Relaxed surfaces of Li5Ga2Al2 (P-3m1)

Miller indices refer to the conventional cell with roughly a = 4.4 Å, c = 8.2 Å. A slab's termination, or an adsorbate's site, needn't be the most stable one. Unless it was free, the lattice is the bulk crystal's, which may come from another functional.

A (0001) slab (4 Al, 4 Ga and 10 Li atoms), relaxed in PBEsol:
18
Lattice="4.3601 0 0 -2.1801 3.776 0 0 0 29.6522" pbc="T T F"
Li 2.18 1.259 6.978
Ga 0 0 8.12
Al 0 2.517 8.561
Li 2.18 1.259 9.707
Li 0 0 10.822
Li 0 2.517 11.617
Al 2.18 1.259 12.556
Ga 0 0 13.477
Li 0 2.517 14.344
Li 2.18 1.259 15.309
Ga 0 0 16.175
Al 0 2.517 17.096
Li 2.18 1.259 18.035
Li 0 0 18.831
Li 0 2.517 19.945
Al 2.18 1.259 21.091
Ga 0 0 21.532
Li 0 2.517 22.674
